Relaxed crystal structures

Mg2Zn2Te3Se (C2), relaxed in r2SCAN+rVV10:
{"group": "C2", "cell": {"a": 13.695, "b": 6.165, "c": 6.173, "beta": 117.27}, "sites": [["Mg", "4c", 0.1184, 0, 0.383], ["Zn", "4c", 0.1212, 0.5267, 0.8605], ["Te", "2a", 0, 0.2853, 0], ["Te", "4c", 0.2498, 0.2681, 0.7657], ["Se", "2b", 0, 0.7469, 0.5]]}

Mg2Hg2Te3Se (C2), relaxed in r2SCAN+rVV10:
{"group": "C2", "cell": {"a": 14.295, "b": 6.346, "c": 6.353, "beta": 116.48}, "sites": [["Mg", "4c", 0.1161, 0, 0.3857], ["Hg", "4c", 0.1254, 0.5249, 0.8752], ["Te", "2a", 0, 0.2565, 0], ["Te", "4c", 0.2491, 0.2703, 0.7348], ["Se", "2b", 0, 0.7675, 0.5]]}

Ca2Cd2Te3Se (C2), relaxed in r2SCAN+rVV10:
{"group": "C2", "cell": {"a": 14.708, "b": 6.732, "c": 6.84, "beta": 119.4}, "sites": [["Ca", "4c", 0.1178, 0, 0.3825], ["Cd", "4c", 0.1209, 0.5274, 0.8644], ["Te", "2a", 0, 0.2967, 0], ["Te", "4c", 0.249, 0.2764, 0.7721], ["Se", "2b", 0, 0.7442, 0.5]]}

Mg2Cd2Te3S (C2), relaxed in r2SCAN+rVV10:
{"group": "C2", "cell": {"a": 14.032, "b": 6.292, "c": 6.298, "beta": 116.6}, "sites": [["Mg", "4c", 0.1144, 0, 0.388], ["Cd", "4c", 0.1197, 0.5406, 0.8537], ["Te", "2a", 0, 0.2657, 0], ["Te", "4c", 0.2498, 0.2728, 0.739], ["S", "2b", 0, 0.7791, 0.5]]}

Cd4Te3Se (I-42m), relaxed in r2SCAN+rVV10:
{"group": "I-42m", "cell": {"a": 6.415, "c": 12.809}, "sites": [["Cd", "8i", 0.2389, 0.2389, 0.1206], ["Se", "2a", 0, 0, 0], ["Te", "2b", 0, 0, 0.5], ["Te", "4d", 0, 0.5, 0.25]]}
